Relaxed structures from a DFT study of these cases:
- tetrakis(tert-butoxo)hafnium adsorbed on hydroxylated monoclinic ZrO2(-111), with 4.5 bridging OH per nm²
- the reaction O-H* + Hf(OtBu)4 → O-Hf(OtBu)3* + tBuOH (Hf(OtBu)4 = tetrakis(tert-butoxo)hafnium) on hydroxylated monoclinic ZrO2(-111), with 4.5 bridging OH per nm²
- the reaction Hf(OtBu)4 → Hf(OtBu)3* + OtBu* (Hf(OtBu)4 = tetrakis(tert-butoxo)hafnium) on hydroxylated monoclinic ZrO2(-111), with 4.5 bridging OH per nm²

They can include metastable forms and reference structures, such as a clean host or a free molecule. Learned potentials proposed many of the starting structures, and made any amorphous part.

A slab (C16H48HfO82Zr36), relaxed in r2SCAN+rVV10 with the first 45 atoms held:
183
Lattice="11.9703 0 0 -4.9808 11.1149 0 0 0 32.5" pbc="T T F"
H 0.136 2.003 6.001
H 6.455 5.707 6.001
H 0.808 9.414 6
H 7.439 2.71 6.131
H 1.79 6.416 6.131
H -3.862 10.115 6.135
O -0.314 2.757 6.399
O 6.005 6.461 6.4
O 0.357 10.167 6.4
O 7.946 3.331 6.665
O 2.297 7.037 6.664
O -3.355 10.739 6.665
O 10.665 0.424 7.316
O 5.014 4.129 7.315
O -0.636 7.834 7.316
O 4.15 0.677 7.63
O 8.146 0.699 7.563
Zr 9.684 2.355 7.648
O -1.501 4.382 7.631
O 2.496 4.404 7.561
Zr 4.033 6.059 7.648
O -3.154 8.109 7.562
O 4.819 8.087 7.63
Zr -1.617 9.764 7.648
Zr 3.741 2.632 8.046
Zr -1.91 6.337 8.046
Zr 4.411 10.042 8.046
Zr 6.226 0.108 8.101
Zr 0.575 3.813 8.1
Zr 6.894 7.518 8.101
O 1.75 2.014 8.175
O 8.07 5.719 8.178
O 2.42 9.424 8.178
Zr 0.501 0.4 8.405
Zr 6.821 4.106 8.405
Zr 1.17 7.811 8.405
O 5.89 2.14 8.743
O 0.24 5.845 8.743
O 6.559 9.55 8.743
O -0.659 2.231 9.026
O 5.661 5.936 9.027
O 0.01 9.641 9.027
O 8.57 3.07 9.241
O 2.919 6.775 9.241
O -2.731 10.48 9.24
O 3.795 3.008 9.987
O -1.854 6.718 9.99
O 4.465 10.417 9.992
O 6.689 0.19 10.323
O 1.034 3.901 10.314
O 7.354 7.608 10.32
O 0.241 0.312 10.544
O 6.562 4.018 10.545
O 0.913 7.728 10.546
Zr 5.564 2.029 10.845
Zr -0.091 5.736 10.847
Zr 6.229 9.441 10.851
O 4.251 0.463 11.025
O -1.406 4.171 11.014
O 4.914 7.874 11.02
Zr -0.282 2.338 11.162
Zr 6.036 6.046 11.165
Zr 0.39 9.751 11.18
Zr 8.619 3.554 11.258
Zr 2.966 7.258 11.261
Zr -2.68 10.965 11.261
O 9.742 1.724 11.41
O 4.087 5.433 11.412
O -1.557 9.138 11.419
Zr 8.434 0.153 11.596
Zr 2.772 3.867 11.583
Zr -2.872 7.568 11.591
O 1.778 1.872 11.878
O 8.095 5.582 11.879
O 2.448 9.278 11.899
O 7.306 1.987 12.113
O 1.645 5.702 12.113
O -3.993 9.405 12.112
O 4.543 2.899 12.429
O -1.096 6.601 12.449
O 5.216 10.291 12.454
O -0.217 2.838 13.178
O 6.089 6.527 13.191
O 0.452 10.221 13.217
O 8.97 3.661 13.383
O 3.312 7.353 13.401
O -2.305 11.081 13.399
O 8.089 0.027 13.704
O 2.442 3.752 13.685
O -3.205 7.453 13.695
Zr 1.515 1.78 14.016
Zr 7.835 5.476 14.016
Zr 2.207 9.185 14.032
O 0.267 0.173 14.269
Zr 7.763 2.069 14.319
O 6.589 3.868 14.302
Zr 2.115 5.786 14.338
Zr -3.531 9.493 14.321
Zr 4.592 3.26 14.371
Zr -1.058 6.96 14.398
O 0.939 7.595 14.37
Zr 5.268 10.66 14.407
O 9.839 1.534 14.694
O 5.817 1.448 14.757
Zr -1.354 3.545 14.754
O 0.184 5.174 14.833
O 4.191 5.221 14.765
Zr 4.971 7.23 14.784
O -1.458 8.937 14.776
Zr -0.679 10.985 14.787
O 6.528 8.877 14.852
O 3.307 1.775 15.11
O -2.34 5.447 15.092
O 4.007 9.127 15.082
O 0.369 2.555 15.762
O 6.711 6.266 15.772
O 1.027 9.988 15.883
O 8.682 3.106 16.031
O -2.656 10.529 16.045
O 3.01 6.786 16.064
H 0.645 9.148 16.213
H 0.877 3.176 16.295
H 7.221 6.927 16.252
H 8.225 3.86 16.42
H 1.853 0.15 16.454
H 2.532 7.48 16.537
H 5.365 2.708 16.646
H 10.411 0.696 16.665
H -1.607 7.648 16.769
H 5.733 10.03 16.923
H -0.364 6.346 16.983
H 2.957 1.856 17.384
C 5.641 11.017 17.389
C -1.121 6.965 17.477
C 5.35 3.12 17.657
H 4.798 4.062 17.691
H 11.59 0.141 17.836
O 3.314 10.602 17.837
H 6.393 3.312 17.92
H -1.89 6.301 17.874
O 0.602 8.539 17.969
O 5.275 0.789 18.164
H 9.087 1.969 18.257
H -1.898 9.412 18.292
Hf 1.436 10.339 18.328
C 3.231 1.997 18.43
C 4.543 10.985 18.447
C 4.75 2.047 18.566
C -0.471 7.814 18.562
H 2.783 2.927 18.79
H 2.834 1.167 19.019
C 9.354 1.264 19.047
C -1.506 8.798 19.108
H 5.005 8.968 19.055
H 0.836 6.239 19.236
H 10.277 1.604 19.526
C 4.91 9.958 19.51
H -2.341 8.271 19.578
C 0.089 6.916 19.656
H 8.561 1.254 19.798
H -1.056 9.452 19.857
C 5.141 2.329 20.01
H 5.856 10.213 19.993
H 6.228 2.314 20.112
H -0.7 6.323 20.125
O 1.601 10.184 20.248
H 4.778 3.312 20.319
H 4.128 9.915 20.263
H 0.568 7.526 20.419
H 4.717 1.576 20.675
H 1.968 7.961 21.701
C 1.639 10.112 21.669
H 8.342 0.3 21.843
H 3.451 8.91 21.808
H -0.382 10.877 21.834
H 6.787 1.144 21.921
H -0.273 9.112 21.899
C 2.408 8.867 22.116
C 7.319 0.241 22.216
C 0.21 10.04 22.205
H 2.381 8.79 23.205
H 7.356 0.203 23.307
H 0.212 10.077 23.296

A slab (C12H38HfO81Zr36), relaxed in r2SCAN+rVV10 with the first 45 atoms held:
168
Lattice="11.9703 0 0 -4.9808 11.1149 0 0 0 32.5" pbc="T T F"
H 0.136 2.003 6.001
H 6.455 5.707 6.001
H 0.808 9.414 6
H 7.439 2.71 6.131
H 1.79 6.416 6.131
H -3.862 10.115 6.135
O -0.314 2.757 6.399
O 6.005 6.461 6.4
O 0.357 10.167 6.4
O 7.946 3.331 6.665
O 2.297 7.037 6.664
O -3.355 10.739 6.665
O 10.665 0.424 7.316
O 5.014 4.129 7.315
O -0.636 7.834 7.316
O 4.15 0.677 7.63
O 8.146 0.699 7.563
Zr 9.684 2.355 7.648
O -1.501 4.382 7.631
O 2.496 4.404 7.561
Zr 4.033 6.059 7.648
O -3.154 8.109 7.562
O 4.819 8.087 7.63
Zr -1.617 9.764 7.648
Zr 3.741 2.632 8.046
Zr -1.91 6.337 8.046
Zr 4.411 10.042 8.046
Zr 6.226 0.108 8.101
Zr 0.575 3.813 8.1
Zr 6.894 7.518 8.101
O 1.75 2.014 8.175
O 8.07 5.719 8.178
O 2.42 9.424 8.178
Zr 0.501 0.4 8.405
Zr 6.821 4.106 8.405
Zr 1.17 7.811 8.405
O 5.89 2.14 8.743
O 0.24 5.845 8.743
O 6.559 9.55 8.743
O -0.659 2.231 9.026
O 5.661 5.936 9.027
O 0.01 9.641 9.027
O 8.57 3.07 9.241
O 2.919 6.775 9.241
O -2.731 10.48 9.24
O 3.805 3.023 10
O -1.852 6.726 9.977
O 4.469 10.438 9.985
O 6.681 0.193 10.33
O 1.044 3.899 10.321
O 7.348 7.607 10.294
O 0.245 0.324 10.546
O 6.555 4.016 10.541
O 0.92 7.726 10.547
Zr -0.09 5.732 10.832
Zr 6.227 9.446 10.841
Zr 5.544 2.038 10.882
O 4.24 0.462 11.009
O -1.406 4.171 10.997
O 4.907 7.881 10.986
Zr 6.056 6.031 11.123
Zr -0.281 2.35 11.168
Zr 0.387 9.743 11.172
Zr 8.616 3.578 11.275
Zr 2.984 7.266 11.269
Zr -2.683 10.965 11.257
O 9.745 1.731 11.433
O -1.559 9.135 11.425
O 4.109 5.439 11.461
Zr 8.423 0.168 11.577
Zr 2.81 3.849 11.612
Zr -2.893 7.559 11.57
O 1.782 1.887 11.899
O 8.085 5.59 11.874
O 2.464 9.275 11.9
O 7.306 2.001 12.112
O 1.651 5.694 12.096
O -4.007 9.405 12.091
O -1.136 6.58 12.41
O 5.199 10.288 12.442
O 4.539 2.872 12.505
O 6.129 6.646 13.105
O -0.221 2.863 13.192
O 0.463 10.27 13.188
O 8.991 3.663 13.396
O -2.313 11.053 13.382
O 3.343 7.339 13.474
O 8.099 0.06 13.693
O 2.5 3.805 13.738
O -3.197 7.491 13.678
Zr 1.509 1.801 14.025
Zr 2.224 9.187 14.038
Zr 7.779 5.551 14.128
O 0.261 0.218 14.243
O 6.544 3.88 14.217
Zr 2.007 5.82 14.244
O 0.887 7.629 14.155
Zr 7.765 2.113 14.298
Zr -1.104 6.99 14.339
Zr -3.505 9.527 14.311
Zr 5.249 10.721 14.372
Zr 4.612 3.234 14.545
Zr 5.22 7.362 14.704
O 5.834 1.481 14.835
O 9.824 1.547 14.815
Zr -1.37 3.581 14.772
O 0.129 5.229 14.761
O -1.458 8.95 14.805
O 6.518 8.987 14.802
Zr -0.667 10.943 14.753
O 3.312 1.711 15.069
O -2.337 5.498 15.123
O 4.016 5.304 15.171
O 4.008 9.19 15.151
O 6.645 6.302 15.604
O 0.411 2.621 15.757
O 1.06 9.942 15.772
O 8.638 3.197 16.012
O -2.698 10.543 16.036
O 2.368 6.704 16.247
H 0.933 3.193 16.339
H 1.584 10.519 16.339
H 1.818 0.182 16.417
H 8.193 3.96 16.401
H 1.732 7.3 16.655
O 4.719 3.525 16.944
H 6.423 1.494 17.046
Hf 3.642 5.279 17.192
H 4.004 0.859 17.391
H 6.406 8.343 17.409
H -0.677 4.269 17.511
H -0.089 5.937 17.509
H 3.995 9.088 17.615
O 2.025 4.439 17.929
C 6.346 2.04 17.985
H 7.135 2.791 18.007
H 2.901 2.038 18.098
C 4.968 2.673 18.097
C -0.294 5.073 18.142
C 3.894 1.596 18.186
O 4.527 6.594 18.252
C 6.415 8.054 18.462
H 7.06 7.179 18.554
C 4.059 8.895 18.689
H 6.503 1.349 18.817
H 0.467 2.525 18.833
C 0.969 4.623 18.873
H -1.08 5.335 18.853
C 5.011 7.732 18.959
H 6.844 8.875 19.04
H 3.967 1.069 19.14
H 3.059 8.664 19.064
H 4.411 9.801 19.188
H 5.675 4.347 19.282
C 4.942 3.542 19.357
H 1.574 6.641 19.377
H 3.95 3.971 19.536
C 0.722 3.289 19.57
C 1.391 5.688 19.882
H 1.613 2.966 20.111
H 5.183 2.939 20.235
H -0.104 3.373 20.279
H 2.308 5.389 20.393
C 5.032 7.381 20.443
H 0.615 5.845 20.634
H 5.693 6.531 20.622
H 4.029 7.123 20.787
H 5.393 8.227 21.03

A slab (C12H38HfO81Zr36), relaxed in r2SCAN+rVV10 with the first 45 atoms held:
168
Lattice="11.9703 0 0 -4.9808 11.1149 0 0 0 32.5" pbc="T T F"
H 0.136 2.003 6.001
H 6.455 5.707 6.001
H 0.808 9.414 6
H 7.439 2.71 6.131
H 1.79 6.416 6.131
H -3.862 10.115 6.135
O -0.314 2.757 6.399
O 6.005 6.461 6.4
O 0.357 10.167 6.4
O 7.946 3.331 6.665
O 2.297 7.037 6.664
O -3.355 10.739 6.665
O 10.665 0.424 7.316
O 5.014 4.129 7.315
O -0.636 7.834 7.316
O 4.15 0.677 7.63
O 8.146 0.699 7.563
Zr 9.684 2.355 7.648
O -1.501 4.382 7.631
O 2.496 4.404 7.561
Zr 4.033 6.059 7.648
O -3.154 8.109 7.562
O 4.819 8.087 7.63
Zr -1.617 9.764 7.648
Zr 3.741 2.632 8.046
Zr -1.91 6.337 8.046
Zr 4.411 10.042 8.046
Zr 6.226 0.108 8.101
Zr 0.575 3.813 8.1
Zr 6.894 7.518 8.101
O 1.75 2.014 8.175
O 8.07 5.719 8.178
O 2.42 9.424 8.178
Zr 0.501 0.4 8.405
Zr 6.821 4.106 8.405
Zr 1.17 7.811 8.405
O 5.89 2.14 8.743
O 0.24 5.845 8.743
O 6.559 9.55 8.743
O -0.659 2.231 9.026
O 5.661 5.936 9.027
O 0.01 9.641 9.027
O 8.57 3.07 9.241
O 2.919 6.775 9.241
O -2.731 10.48 9.24
O 3.803 3.008 9.998
O -1.858 6.71 9.98
O 4.46 10.411 9.989
O 6.683 0.184 10.332
O 1.039 3.893 10.316
O 7.342 7.61 10.306
O 0.244 0.317 10.542
O 6.554 4.014 10.546
O 0.925 7.724 10.544
Zr -0.095 5.731 10.831
Zr 6.227 9.443 10.842
Zr 5.555 2.033 10.875
O 4.251 0.463 11.036
O -1.402 4.176 11.038
O 4.912 7.875 11.038
Zr -0.284 2.336 11.163
Zr 6.055 6.034 11.158
Zr 0.39 9.735 11.171
Zr 8.61 3.572 11.272
Zr 2.983 7.254 11.28
Zr -2.68 10.963 11.25
O 9.73 1.727 11.4
O 4.093 5.43 11.444
O -1.569 9.146 11.392
Zr 8.423 0.159 11.587
Zr 2.803 3.84 11.594
Zr -2.886 7.568 11.572
O 1.789 1.876 11.893
O 8.092 5.593 11.87
O 2.462 9.253 11.922
O 7.303 1.993 12.118
O 1.639 5.685 12.1
O -4.004 9.41 12.1
O -1.075 6.679 12.4
O 5.218 10.323 12.434
O 4.551 2.889 12.491
O -0.244 2.748 13.181
O 6.065 6.532 13.171
O 0.44 10.165 13.198
O 8.97 3.643 13.395
O -2.325 11.052 13.391
O 3.261 7.309 13.516
O 8.078 0.032 13.694
O 2.506 3.767 13.718
O -3.197 7.47 13.664
Zr 1.494 1.774 14.022
Zr 7.778 5.535 14.127
Zr 2.203 9.166 14.07
Zr 1.999 5.745 14.248
O 0.27 0.192 14.341
Zr 7.751 2.086 14.311
O 6.547 3.853 14.285
Zr -3.5 9.504 14.319
Zr -1.105 6.952 14.35
Zr 5.243 10.689 14.371
Zr 4.605 3.217 14.505
O 0.042 5.138 14.51
O 0.946 7.552 14.602
O 5.787 1.451 14.721
Zr -1.392 3.552 14.747
O 6.519 8.944 14.746
O 9.806 1.512 14.807
Zr 5.23 7.321 14.847
O -1.467 8.925 14.808
Zr -0.687 10.945 14.758
O 3.294 1.727 15.117
O 4.001 9.168 15.136
O 4.029 5.336 15.172
O -2.332 5.495 15.151
O 6.765 6.307 15.638
O 0.404 2.663 15.749
O 1.019 10.017 15.787
O 8.665 3.187 16.017
H 0.961 3.349 16.14
O -2.644 10.529 16.054
H 0.736 9.225 16.26
H 1.866 0.176 16.413
H 8.234 3.966 16.388
O 1.891 5.311 16.411
H 1.094 5.45 16.925
H 5.976 1.012 17.017
O 4.817 3.546 17.039
H 5.762 9.62 17.032
Hf 3.781 5.276 17.227
O 4.584 7.113 17.21
H 7.168 2.237 17.468
H 3.334 9.432 17.499
H 6.874 8.352 17.56
H 3.573 1.291 17.718
C 6.273 1.708 17.796
C 6.024 8.966 17.861
C 5.162 2.675 18.164
C 4.843 8.094 18.26
C 3.583 8.93 18.435
H 0.116 4.647 18.503
C 3.912 1.899 18.558
H 6.533 1.124 18.683
H 2.745 8.296 18.729
H 6.317 9.592 18.705
H 3.109 2.58 18.838
H 1.038 3.198 18.934
O 2.821 5.145 18.92
H 6.536 4.132 18.963
H 3.73 9.685 19.211
C 5.663 3.567 19.3
C 0.654 4.146 19.314
H 0.86 6.892 19.3
H 4.118 1.24 19.405
H 6.098 6.74 19.379
C 5.202 7.344 19.539
H 4.892 4.259 19.645
C 1.78 5.018 19.875
H 4.385 6.696 19.858
H -0.082 3.931 20.091
H 5.962 2.96 20.157
C 1.242 6.408 20.203
H 5.409 8.054 20.342
H 2.029 7.036 20.622
H 2.732 3.371 20.918
H 0.426 6.346 20.926
C 2.365 4.376 21.132
H 3.199 4.975 21.504
H 1.611 4.307 21.919

A slab (H12O78Zr36), relaxed in r2SCAN+rVV10 with the first 45 atoms held:
126
Lattice="11.9703 0 0 -4.9808 11.1149 0 0 0 32.5" pbc="T T F"
H 0.136 2.003 6.001
H 6.455 5.707 6.001
H 0.808 9.414 6
H 7.439 2.71 6.131
H 1.79 6.416 6.131
H -3.862 10.115 6.135
O -0.314 2.757 6.399
O 6.005 6.461 6.4
O 0.357 10.167 6.4
O 7.946 3.331 6.665
O 2.297 7.037 6.664
O -3.355 10.739 6.665
O 10.665 0.424 7.316
O 5.014 4.129 7.315
O -0.636 7.834 7.316
O 4.15 0.677 7.63
O 8.146 0.699 7.563
Zr 9.684 2.355 7.648
O -1.501 4.382 7.631
O 2.496 4.404 7.561
Zr 4.033 6.059 7.648
O -3.154 8.109 7.562
O 4.819 8.087 7.63
Zr -1.617 9.764 7.648
Zr 3.741 2.632 8.046
Zr -1.91 6.337 8.046
Zr 4.411 10.042 8.046
Zr 6.226 0.108 8.101
Zr 0.575 3.813 8.1
Zr 6.894 7.518 8.101
O 1.75 2.014 8.175
O 8.07 5.719 8.178
O 2.42 9.424 8.178
Zr 0.501 0.4 8.405
Zr 6.821 4.106 8.405
Zr 1.17 7.811 8.405
O 5.89 2.14 8.743
O 0.24 5.845 8.743
O 6.559 9.55 8.743
O -0.659 2.231 9.026
O 5.661 5.936 9.027
O 0.01 9.641 9.027
O 8.57 3.07 9.241
O 2.919 6.775 9.241
O -2.731 10.48 9.24
O 3.807 3.003 9.982
O -1.851 6.715 9.99
O 4.457 10.402 9.991
O 6.685 0.187 10.324
O 1.029 3.903 10.308
O 7.347 7.609 10.328
O 0.233 0.308 10.539
O 6.558 4.02 10.549
O 0.92 7.726 10.546
Zr -0.107 5.739 10.834
Zr 6.231 9.447 10.847
Zr 5.567 2.028 10.853
O 4.251 0.463 11.024
O -1.404 4.171 11.02
O 4.92 7.871 11.058
Zr -0.291 2.334 11.165
Zr 6.045 6.041 11.203
Zr 0.388 9.745 11.18
Zr 8.613 3.556 11.259
Zr 2.984 7.27 11.273
Zr -2.68 10.963 11.257
O 9.733 1.724 11.406
O 4.078 5.433 11.435
O -1.559 9.137 11.407
Zr 2.78 3.841 11.54
Zr 8.421 0.158 11.593
Zr -2.875 7.573 11.591
O 1.768 1.863 11.857
O 8.122 5.581 11.861
O 2.446 9.268 11.916
O 7.295 1.999 12.108
O 1.645 5.701 12.099
O -3.995 9.41 12.112
O 4.539 2.895 12.441
O 5.21 10.314 12.434
O -1.069 6.622 12.451
O -0.241 2.811 13.187
O 6.09 6.435 13.226
O 0.426 10.207 13.214
O 8.972 3.651 13.394
O -2.306 11.077 13.392
O 3.307 7.345 13.498
O 2.429 3.723 13.613
O 8.073 0.07 13.679
O -3.204 7.453 13.674
Zr 1.51 1.767 14.009
Zr 7.853 5.472 14.016
Zr 2.18 9.186 14.068
Zr 2.065 5.721 14.184
O 0.266 0.177 14.256
Zr 7.724 2.091 14.332
O 6.543 3.881 14.265
Zr -3.525 9.496 14.322
Zr 4.552 3.305 14.39
Zr -1.048 6.964 14.403
Zr 5.252 10.696 14.374
O 0.972 7.543 14.456
O 5.788 1.515 14.844
O 9.818 1.525 14.805
Zr -1.363 3.53 14.784
O 0.184 5.145 14.823
O -1.475 8.923 14.791
O 6.51 8.928 14.827
Zr -0.686 10.977 14.797
Zr 5.051 7.342 14.902
O 3.931 5.23 15.004
O 3.298 1.796 15.113
O -2.305 5.463 15.112
O 3.969 9.228 15.091
O 6.831 6.245 15.713
O 0.384 2.551 15.754
O 1.031 10.013 15.76
O 8.613 3.154 16.022
O -2.633 10.571 16.021
H 0.9 3.173 16.278
H 1.895 0.205 16.424
H 8.159 3.906 16.418
H 1.537 10.451 16.45
H 7.204 6.64 16.504
O 4.463 7.241 16.802
H 4.519 6.384 17.232

A slab (C16H48HfO82Zr36), relaxed in r2SCAN+rVV10 with the first 45 atoms held:
183
Lattice="11.9703 0 0 -4.9808 11.1149 0 0 0 32.5" pbc="T T F"
H 0.136 2.003 6.001
H 6.455 5.707 6.001
H 0.808 9.414 6
H 7.439 2.71 6.131
H 1.79 6.416 6.131
H -3.862 10.115 6.135
O -0.314 2.757 6.399
O 6.005 6.461 6.4
O 0.357 10.167 6.4
O 7.946 3.331 6.665
O 2.297 7.037 6.664
O -3.355 10.739 6.665
O 10.665 0.424 7.316
O 5.014 4.129 7.315
O -0.636 7.834 7.316
O 4.15 0.677 7.63
O 8.146 0.699 7.563
Zr 9.684 2.355 7.648
O -1.501 4.382 7.631
O 2.496 4.404 7.561
Zr 4.033 6.059 7.648
O -3.154 8.109 7.562
O 4.819 8.087 7.63
Zr -1.617 9.764 7.648
Zr 3.741 2.632 8.046
Zr -1.91 6.337 8.046
Zr 4.411 10.042 8.046
Zr 6.226 0.108 8.101
Zr 0.575 3.813 8.1
Zr 6.894 7.518 8.101
O 1.75 2.014 8.175
O 8.07 5.719 8.178
O 2.42 9.424 8.178
Zr 0.501 0.4 8.405
Zr 6.821 4.106 8.405
Zr 1.17 7.811 8.405
O 5.89 2.14 8.743
O 0.24 5.845 8.743
O 6.559 9.55 8.743
O -0.659 2.231 9.026
O 5.661 5.936 9.027
O 0.01 9.641 9.027
O 8.57 3.07 9.241
O 2.919 6.775 9.241
O -2.731 10.48 9.24
O 3.803 3.01 9.995
O -1.85 6.736 9.97
O 4.464 10.411 9.989
O 6.686 0.189 10.327
O 1.037 3.892 10.308
O 7.339 7.611 10.316
O 0.248 0.323 10.542
O 6.555 4.018 10.547
O 0.917 7.724 10.548
Zr -0.092 5.732 10.832
Zr 6.229 9.447 10.843
Zr 5.557 2.036 10.867
O 4.247 0.468 11.009
O -1.407 4.167 10.991
O 4.92 7.872 11.066
Zr -0.283 2.343 11.161
Zr 8.618 3.559 11.248
Zr 6.036 6.045 11.193
Zr 0.393 9.741 11.175
Zr 2.975 7.245 11.283
Zr -2.676 10.977 11.255
O 9.738 1.728 11.404
O 4.092 5.426 11.421
O -1.555 9.142 11.423
Zr 8.425 0.162 11.584
Zr 2.787 3.854 11.582
Zr -2.882 7.578 11.556
O 1.785 1.888 11.894
O 8.094 5.588 11.851
O 2.476 9.258 11.901
O 7.306 1.997 12.111
O 1.646 5.682 12.085
O -3.997 9.42 12.101
O -1.165 6.556 12.397
O 5.227 10.331 12.429
O 4.553 2.899 12.486
O -0.22 2.84 13.177
O 0.46 10.275 13.177
O 6.059 6.443 13.254
O 8.984 3.658 13.379
O -2.308 11.075 13.388
O 3.366 7.277 13.507
O 8.089 0.049 13.682
O 2.524 3.812 13.701
O -3.211 7.467 13.658
Zr 1.511 1.8 14.032
Zr 7.862 5.465 13.995
O 0.865 7.612 14.031
Zr 2.197 9.158 14.02
O 0.284 0.19 14.309
Zr 7.759 2.083 14.306
O 6.563 3.861 14.269
Zr 2.017 5.786 14.289
Zr -1.099 6.979 14.324
Zr -3.5 9.511 14.305
Zr 5.259 10.691 14.366
Zr 4.585 3.283 14.465
O 0.117 5.229 14.746
O 5.818 1.483 14.823
O 9.842 1.525 14.766
Zr -1.349 3.561 14.78
O -1.462 8.938 14.76
O 6.507 8.904 14.78
Zr -0.667 10.971 14.756
Zr 5.095 7.346 14.921
O 3.325 1.769 15.102
O -2.339 5.468 15.113
O 3.989 9.188 15.075
O 3.981 5.217 15.405
O 0.449 2.689 15.689
O 6.837 6.221 15.661
O 1.047 9.937 15.746
O 8.686 3.134 16.014
O -2.608 10.542 16.027
O 2.286 6.87 16.094
H 1.006 3.274 16.256
H 1.565 10.509 16.322
H 8.26 3.892 16.43
H 1.624 7.474 16.442
H 1.942 0.177 16.453
H 7.158 6.477 16.526
H 6.03 3.47 16.663
H 7.44 8.407 16.964
H 5.71 10.112 16.973
O 4.904 7.361 17.108
H 0.189 8.147 17.276
H 4.776 2.421 17.398
C 5.768 2.861 17.534
Hf 3.385 5.703 17.534
H 1.147 1.546 17.598
H 6.507 2.059 17.602
O 2.03 4.159 17.552
H 4.093 9.782 17.638
H -0.552 3.334 17.776
H -0.023 6.448 17.801
C 5.161 9.698 17.826
H 7.316 5.062 17.99
C 7.09 8.153 17.964
C 0.069 7.482 18.14
C 5.564 8.239 18.066
H 2.789 1.761 18.25
H 2.127 9.341 18.198
H 7.458 7.168 18.263
C 1.726 1.924 18.441
C 1.45 3.417 18.648
O 4.763 4.737 18.557
H -0.871 7.779 18.61
C -0.061 3.659 18.695
H 7.537 8.876 18.651
H 5.422 10.306 18.694
C 5.769 3.772 18.754
O 2.333 6.801 18.781
C 7.127 4.461 18.882
H -0.274 4.714 18.859
H 7.932 3.729 18.981
C 1.237 7.623 19.14
C 1.683 9.086 19.161
H 1.443 1.356 19.331
H 0.828 9.744 19.335
H -0.505 3.093 19.518
C 5.18 7.838 19.489
H 5.431 6.792 19.668
H 4.116 7.961 19.663
H 7.146 5.121 19.751
H 4.626 2.323 19.91
H 2.422 9.265 19.943
C 5.509 2.954 20.02
H 3.105 3.64 20.029
C 2.04 3.842 19.992
H 6.363 2.304 20.226
H 1.898 4.906 20.158
H 5.731 8.457 20.2
H 0.29 6.239 20.529
C 0.758 7.224 20.538
H 1.551 3.292 20.8
H 5.363 3.615 20.876
H 0.026 7.944 20.91
H 1.605 7.198 21.226
